Relaxed surfaces of BaCaSiO4 (P212121)

Miller indices refer to the conventional cell with roughly a = 5.7 Å, b = 7.1 Å, c = 9.6 Å. A slab's termination, or an adsorbate's site, needn't be the most stable one. Unless it was free, the lattice is the bulk crystal's, which may come from another functional.

A (010) slab (16 Ba, 16 Ca, 64 O and 16 Si atoms), relaxed in r2SCAN with the first 48 atoms held:
112
Lattice="9.5204 0 0 0 11.3359 0 0 0 30.366" pbc="T T F"
O 7.859 4.425 12.703
O 7.859 10.093 12.703
Ba 0.795 2.761 12.846
Ba 0.795 8.429 12.846
O 0.733 5.615 12.859
O 0.733 11.283 12.859
Si 3.988 2.969 13.23
Si 3.988 8.637 13.23
O 8.01 1.324 13.363
O 3.25 1.51 13.385
O 8.01 6.992 13.363
O 3.25 7.178 13.385
Si 8.749 5.533 13.519
Si 8.749 11.201 13.519
Ba 5.556 0.073 13.903
O 5.493 2.887 13.889
Ba 5.556 5.741 13.903
O 5.493 8.555 13.889
O 3.099 4.077 14.045
O 3.099 9.745 14.045
O 8.898 4.941 15.022
O 8.898 10.609 15.022
Ca 1.906 0.02 15.135
Ca 1.906 5.688 15.135
Ca 7.614 2.854 15.231
Ca 7.614 8.522 15.231
O 0.622 2.107 15.344
O 0.622 7.775 15.344
O 6.421 1.243 16.321
O 6.421 6.911 16.321
O 4.027 0.053 16.477
Ba 3.965 2.907 16.463
O 4.027 5.721 16.477
Ba 3.965 8.575 16.463
Si 0.772 2.699 16.847
Si 0.772 8.367 16.847
O 1.51 4.158 17.003
O 6.271 4.344 16.981
O 1.51 9.826 17.003
O 6.271 10.012 16.981
Si 5.532 0.135 17.136
Si 5.532 5.803 17.136
O 8.787 2.781 17.507
Ba 8.725 5.595 17.52
O 8.787 8.449 17.507
Ba 8.725 11.263 17.52
O 1.661 1.591 17.663
O 1.661 7.259 17.663
O 1.402 3.34 8.147
O 0.369 7.632 8.185
O 6.97 11.026 8.309
Ca 7.512 8.612 8.434
Ca 1.832 5.554 8.492
O 6.337 6.782 8.853
O 3.932 5.558 9.119
Ba 4.106 2.596 9.153
O 4.257 11.208 9.229
Ba 3.871 8.519 9.3
Si 5.858 11.035 9.509
Si 0.958 2.947 9.654
Si 5.445 5.731 9.738
Si 0.685 8.221 9.669
O 6.193 4.287 9.831
O 1.389 9.678 9.891
O 6.116 9.487 10.013
O 8.914 2.745 10.105
Ba 8.842 0.124 10.17
O 1.76 1.645 10.254
Ba 8.513 5.451 10.278
O 1.689 7.121 10.35
O 8.738 8.26 10.421
O 1.425 4.309 10.452
O 6.209 0.845 10.639
O 5.287 6.414 11.238
Ca 2.709 11.191 11.27
Ca 6.686 2.822 11.578
Ca 2.872 5.582 11.626
O 4.172 3.448 11.701
O 4.008 9.251 11.739
Ca 6.73 8.364 11.778
O 5.466 0.732 18.625
Ca 6.791 2.682 18.657
O 5.35 6.333 18.654
Ca 2.805 11.204 18.673
Ca 2.822 5.733 18.827
O 4.087 9.3 19.022
Ca 6.681 8.397 19.057
O 7.733 4.242 19.894
Ba 1.01 2.904 20.017
O 3.67 3.842 19.962
O 0.572 5.467 20.031
O 0.811 11.26 20.007
O 8.042 1.387 20.066
O 7.911 6.852 20.341
Ba 0.66 8.27 20.267
O 8.005 10.108 20.334
O 3.478 1.179 20.39
O 3.11 7.215 20.507
Si 3.882 8.645 20.524
Si 8.858 0.112 20.708
Si 8.585 5.407 20.701
Si 3.862 2.634 21.079
O 5.41 8.441 21.056
Ba 5.628 11.158 21.052
Ba 5.441 5.795 21.196
O 3.044 9.754 21.401
O 5.435 2.625 21.577
Ca 7.652 2.801 21.915
Ca 2.025 0.368 22.006
O 9.149 0.619 22.227
O 2.685 2.643 22.2
O 8.43 4.874 22.216

A (001) slab (8 Ba, 8 Ca, 32 O and 8 Si atoms), relaxed in r2SCAN with the first 30 atoms held:
56
Lattice="5.668 0 0 0 7.2346 0 0 0 33.8929" pbc="T T F"
Ca 0.02 1.76 11.712
Ca 5.648 5.377 12.66
O 4.077 0.671 12.905
O 1.51 0.011 13.056
O 0.053 3.102 13.833
Ba 2.907 3.089 13.771
Si 2.969 7.09 13.795
O 3.56 5.587 13.944
O 0.726 5.265 15.188
O 2.887 0.515 15.3
Si 0.135 3.762 15.338
Ba 0.073 0.528 15.362
O 4.344 3.606 16.077
O 1.243 2.946 16.228
Ca 2.814 5.474 16.473
Ca 2.854 1.857 17.42
O 4.425 6.564 17.665
O 1.324 7.223 17.816
Ba 5.595 4.145 18.531
Si 5.533 0.144 18.555
O 2.781 4.132 18.593
O 4.941 1.647 18.705
O 2.107 1.97 19.949
Si 2.699 3.473 20.098
Ba 2.761 6.706 20.122
O 5.615 6.72 20.06
O 4.158 3.628 20.837
O 1.591 4.288 20.988
Ca 0.02 1.76 21.233
Ca 5.648 5.377 22.181
Ca 2.949 1.515 8.318
O 4.29 6.881 8.328
O 1.319 0.014 8.361
Ba 5.533 4.436 8.948
O 2.715 3.782 8.958
Si 5.571 0.322 9.064
O 5.209 1.906 9.234
Si 2.678 3.378 10.545
O 2.367 1.796 10.639
Ba 2.757 6.513 10.646
O 5.618 6.841 10.574
O 4.072 3.855 11.281
O 1.432 4.149 11.302
O 1.596 0.238 22.612
O 4.236 0.531 22.591
Ba 2.911 2.896 23.247
O 0.05 3.224 23.319
O 3.301 5.413 23.254
Si 2.99 6.995 23.348
O 0.459 5.523 24.659
Si 0.097 3.939 24.829
O 2.953 0.165 24.935
Ba 0.135 0.819 24.945
O 4.349 3.631 25.532
O 1.378 3.264 25.565
Ca 2.719 5.132 25.575

A (010) slab (8 Ba, 8 Ca, 32 O and 8 Si atoms), relaxed in r2SCAN with the first 24 atoms held:
56
Lattice="5.668 0 0 0 9.5204 0 0 0 30.366" pbc="T T F"
O 1.243 7.859 12.703
Ba 2.907 0.795 12.846
O 0.053 0.733 12.859
Si 2.699 3.988 13.23
O 4.158 3.25 13.385
O 4.344 8.01 13.363
Si 0.135 8.749 13.519
O 2.781 5.493 13.889
Ba 5.595 5.556 13.903
O 1.591 3.099 14.045
O 0.726 8.898 15.022
Ca 5.648 1.906 15.135
Ca 2.814 7.614 15.231
O 3.56 0.622 15.344
O 4.425 6.421 16.321
Ba 2.761 3.965 16.463
O 5.615 4.027 16.477
Si 2.969 0.772 16.847
O 1.51 1.51 17.003
O 1.324 6.271 16.981
Si 5.533 5.532 17.136
Ba 0.073 8.725 17.52
O 2.887 8.787 17.507
O 4.077 1.661 17.663
O 4.207 0.48 8.145
Ca 5.609 2.163 8.299
O 1.826 1.479 9.093
O 0.093 4.218 9.059
Ba 2.842 4.266 9.344
Si 3.285 0.808 9.437
O 4.436 6.572 9.488
Si 5.585 5.562 10.007
Ba 0.296 8.677 10.017
O 1.36 6.303 10.082
O 4.228 1.946 10.209
O 3.055 9.082 10.461
O 4.962 5.067 11.439
Ca 3.036 6.901 11.555
Ca 0.003 2.888 11.731
O 2.125 3.95 11.715
Ca 2.837 6.632 18.635
O 4.959 5.571 18.651
Ca 0.202 2.619 18.81
O 2.128 4.453 18.927
O 0.221 0.439 19.905
O 1.394 7.574 20.157
Ba 3.13 0.843 20.349
O 4.194 3.217 20.284
Si 2.751 3.958 20.359
O 1.602 2.949 20.878
Si 0.452 8.713 20.929
Ba 0.008 5.255 21.022
O 2.927 5.302 21.307
O 4.66 8.041 21.273
Ca 2.775 7.358 22.067
O 1.373 9.04 22.221

A (101) slab (12 Ba, 12 Ca, 48 O and 12 Si atoms), relaxed in r2SCAN with the first 32 atoms held:
84
Lattice="7.2346 0 0 0 11.0799 0 0 0 30.8615" pbc="T T F"
Ca 5.474 8.379 12.736
Ca 1.76 2.819 12.77
Ca 5.377 3.653 13.221
Ca 1.857 9.173 13.255
O 3.606 7.256 13.848
O 4.132 10.218 13.792
O 1.97 0.647 13.907
O 3.102 4.624 13.884
O 4.288 1.804 13.995
Si 3.473 0.473 14.492
Ba 6.706 0.462 14.557
O 0.011 3.211 14.738
Ba 0.528 5.927 14.683
Si 3.762 5.875 14.724
O 6.564 8.579 14.731
O 5.265 5.444 15.156
O 1.647 9.208 15.706
O 3.628 0.362 16.123
O 2.946 6.073 16.131
Si 0.144 8.777 16.137
Ba 4.145 8.725 16.179
Ba 3.089 3.11 16.304
Si 7.09 3.099 16.37
O 0.671 1.768 16.866
O 5.587 2.925 16.954
O 7.223 7.396 17.013
O 6.72 10.028 16.978
O 0.515 4.434 17.069
Ca 5.474 5.479 17.606
Ca 1.76 10.999 17.64
Ca 5.377 0.754 18.091
Ca 1.857 6.273 18.125
Ca 1.972 5.602 8.4
Ca 1.906 0.91 8.805
O 3.94 1.963 9.02
O 1.656 3.312 9.032
O 3.872 4.669 9.018
O 2.771 7.486 9.024
O 2.957 10.106 8.999
Si 3.223 3.293 9.6
O 6.978 0.502 9.68
Ba 6.316 3.394 9.687
O 0.222 5.976 9.843
Ba 0.263 8.782 9.794
Si 3.419 8.772 9.798
O 4.987 8.694 10.244
O 1.798 1.028 11.121
Ba 4.286 0.395 11.181
Si 0.235 0.642 11.242
O 3.495 3.31 11.221
O 2.672 8.833 11.269
Si 7.104 5.921 11.45
Ba 3.104 6.021 11.448
O 5.563 5.582 11.814
O 6.672 1.897 11.965
O 0.721 4.709 12.111
O 7.117 10.342 12.07
O 0.276 7.342 12.16
O 3.894 7.31 18.701
O 3.499 4.31 18.791
O 4.339 9.943 18.75
O 3.055 1.675 18.897
O 1.946 9.07 19.048
Ba 6.721 8.631 19.414
Si 3.487 8.731 19.412
O 7.112 0.263 19.641
Si 3.852 2.93 19.62
O 6.289 5.819 19.593
O 5.415 2.544 19.74
Ba 0.669 3.177 19.681
O 1.37 5.958 20.617
O 3.839 8.676 21.019
Ba 3.881 5.87 21.067
Si 7.036 5.88 21.064
Ba 2.699 0.179 21.175
O 3.361 3.07 21.181
Si 6.84 0.279 21.261
O 5.274 0.26 21.829
O 0.323 1.61 21.841
O 6.389 7.166 21.838
O 0.255 9.983 21.844
O 6.574 4.546 21.863
Ca 5.524 2.662 22.057
Ca 5.589 9.05 22.461

A (011) slab (8 Ba, 8 Ca, 32 O and 8 Si atoms), relaxed in r2SCAN with the first 26 atoms held:
56
Lattice="5.668 0 0 0 11.9573 0 0 0 27.816" pbc="T T F"
O 1.324 6.16 11.545
O 0.053 11.215 11.614
Ba 2.907 11.257 11.566
Si 5.533 5.666 12.116
Ba 2.761 4.011 12.529
O 5.615 4.069 12.502
Ca 5.648 1.568 12.716
Ca 2.854 7.606 12.793
O 1.243 9.214 12.939
Si 0.135 10.416 13.05
O 4.941 6.456 13.403
O 4.344 9.734 13.373
O 3.56 0.673 13.66
O 0.726 11.444 14.156
O 1.51 2.383 14.443
O 2.107 5.661 14.413
Si 2.969 1.701 14.766
O 4.077 2.903 14.877
Ca 0.02 4.512 15.023
Ca 2.814 10.549 15.1
O 2.781 8.048 15.314
Ba 5.595 8.106 15.287
Si 2.699 6.451 15.7
Ba 0.073 0.86 16.25
O 2.887 0.902 16.202
O 4.158 5.957 16.271
O 2.473 7.865 8.266
O 1.349 1.612 8.681
O 4.246 9.999 8.933
Si 2.865 9.171 9.132
Ca 0.007 11.739 9.166
O 1.639 10.231 9.313
Ba 5.38 3.539 9.395
O 2.63 3.784 9.596
Ca 2.694 6.206 9.678
Si 2.421 2.135 9.773
O 3.928 1.462 9.87
Ba 0.083 8.497 10.443
O 3.058 8.446 10.664
O 4.52 5.814 10.841
O 1.665 1.914 11.224
O 4.499 10.203 16.592
O 1.686 6.303 16.976
O 0.224 3.671 17.152
Ba 2.917 3.621 17.373
O 1.094 10.655 17.946
Si 5.255 9.982 18.044
Ca 5.528 5.911 18.138
O 5.464 8.333 18.22
Ba 2.546 8.578 18.421
O 4.473 1.886 18.503
Ca 2.841 0.378 18.65
Si 0.031 2.946 18.684
O 1.412 2.118 18.883
O 4.183 10.505 19.135
O 5.307 4.253 19.55

A (012) slab (24 Ba, 24 Ca, 96 O and 24 Si atoms), relaxed in r2SCAN with the first 68 atoms held:
168
Lattice="11.3359 0 0 0 17.3203 0 0 0 28.4683" pbc="T T F"
Ca 2.814 9.569 11.877
Ca 8.482 9.569 11.877
O 2.887 12.114 12.147
O 8.555 12.114 12.147
Ba 0.073 12.091 12.207
Ba 5.741 12.091 12.207
O 0.053 15.082 12.344
Ba 2.907 15.105 12.285
O 5.721 15.082 12.344
Ba 8.575 15.105 12.285
Ca 5.648 0.307 12.615
Ca 11.316 0.307 12.615
O 2.107 4.731 12.854
O 7.775 4.731 12.854
O 2.781 7.282 12.911
Ba 5.595 7.327 12.866
O 8.449 7.282 12.911
Ba 11.263 7.327 12.866
O 4.425 9.823 13.472
O 10.093 9.823 13.472
Ca 0.02 3.85 13.812
Ca 5.688 3.85 13.812
Si 2.699 5.904 13.805
Si 8.367 5.904 13.805
O 3.56 17.097 13.803
O 9.228 17.097 13.803
O 1.51 1.65 13.973
O 7.178 1.65 13.973
O 1.324 10.292 13.96
O 6.992 10.292 13.96
Si 0.135 14.805 13.964
Si 5.803 14.805 13.964
O 4.077 2.284 14.209
O 9.745 2.284 14.209
O 1.243 13.635 14.259
O 6.911 13.635 14.259
Si 2.969 1.114 14.504
Si 8.637 1.114 14.504
O 4.158 5.628 14.508
O 9.826 5.628 14.508
O 4.344 14.27 14.496
O 10.012 14.27 14.496
Si 5.533 10.016 14.663
Si 11.201 10.016 14.663
Ca 2.854 12.07 14.657
Ca 8.522 12.07 14.657
O 0.726 16.143 14.665
O 6.394 16.143 14.665
O 1.591 6.096 14.997
O 7.259 6.096 14.997
Ba 2.761 8.592 15.603
O 5.615 8.638 15.558
Ba 8.429 8.592 15.603
O 11.283 8.638 15.558
O 4.941 11.189 15.614
O 10.609 11.189 15.614
Ca 2.814 15.613 15.853
Ca 8.482 15.613 15.853
O 2.887 0.838 16.124
O 8.555 0.838 16.124
Ba 0.073 0.815 16.183
Ba 5.741 0.815 16.183
O 0.053 3.805 16.321
Ba 2.907 3.828 16.262
O 5.721 3.805 16.321
Ba 8.575 3.828 16.262
Ca 5.648 6.351 16.592
Ca 11.316 6.351 16.592
Ba 3.168 9.054 8.323
Ba 8.454 8.953 8.354
O 5.74 9.152 8.44
O 11.326 9.334 8.368
Ca 2.326 3.47 8.471
Ba 10.917 0.976 8.629
O 1.476 16.261 8.701
O 7.074 16.284 8.732
O 11.248 3.439 8.755
Ba 5.553 1.222 8.894
O 2.568 1.362 8.977
O 8.376 1.241 9.088
Ca 11.22 11.46 9.173
O 4.372 3.84 9.335
Si 2.451 17.158 9.634
Si 8.116 17.065 9.691
O 3.053 10.908 9.826
O 8.912 10.967 9.76
Si 0.136 8.666 9.871
Ca 5.706 14.898 9.915
O 6.986 4.299 10.049
O 1.454 7.712 10.03
Si 5.838 8.692 9.997
Ca 0.101 14.987 10.008
O 9.599 16.418 10.033
O 3.991 16.68 9.981
O 7.067 7.602 10.099
O 1.414 12.991 10.079
O 9.98 13.236 10.168
O 7.263 13.253 10.21
Si 0.065 3.847 10.34
O 1.621 4.393 10.288
O 10.042 7.996 10.335
O 4.068 13.444 10.264
O 4.365 8.068 10.457
Si 2.891 12.379 10.494
Si 8.595 12.409 10.501
Si 5.486 3.994 10.551
Ca 8.411 5.978 10.758
Ca 2.953 6.115 10.84
O 0.436 9.944 10.876
O 10.38 4.867 11.078
O 6.293 9.807 11.084
O 1.64 17.248 11.076
O 7.306 17.262 11.122
O 11.298 2.448 11.256
O 5.528 2.476 11.313
Ba 8.403 2.567 11.473
Ba 2.787 2.496 11.684
O 4.88 5.009 11.681
O 7.737 10.911 16.753
Ba 5.615 13.423 16.781
Ba 11.239 13.33 17.019
O 8.378 13.438 17.174
O 2.754 13.479 17.22
O 4.554 15.929 17.337
O 3.485 6.16 17.383
O 10.043 16.052 17.412
O 1.797 11.081 17.508
O 8.874 5.95 17.601
Ca 5.783 9.856 17.625
Ca 11.223 9.884 17.735
Si 8.32 11.909 17.909
Si 5.766 3.505 17.964
Si 0.051 3.551 17.978
O 1.527 7.856 17.991
O 1.277 2.547 18.219
O 7.199 7.943 18.161
O 4.422 11.561 18.177
Si 2.868 12.102 18.168
O 4.428 2.673 18.255
O 7.132 2.652 18.295
O 9.924 2.896 18.379
O 4.243 8.384 18.366
O 9.808 11.57 18.424
O 1.083 16.778 18.415
Ca 8.566 0.879 18.471
Ca 2.884 1.061 18.542
Si 3.013 7.285 18.462
O 9.932 8.152 18.453
O 6.821 16.614 18.518
O 0.154 5.029 18.647
Si 8.607 7.218 18.615
O 6.083 4.936 18.714
Si 5.282 16.073 18.812
Si 10.933 16.187 18.809
O 7.188 12.048 19.107
Ca 8.401 4.424 19.305
O 11.149 14.678 19.394
O 5.455 14.56 19.485
Ba 8.37 14.678 19.582
O 4.258 16.932 19.722
O 2.764 12.534 19.753
O 9.943 17.009 19.794
Ba 2.391 14.985 19.871
O 2.921 6.814 20.02
Ca 5.148 12.46 19.996
O 8.447 6.553 20.113
Ba 0.347 6.902 20.14
Ba 5.595 6.927 20.113
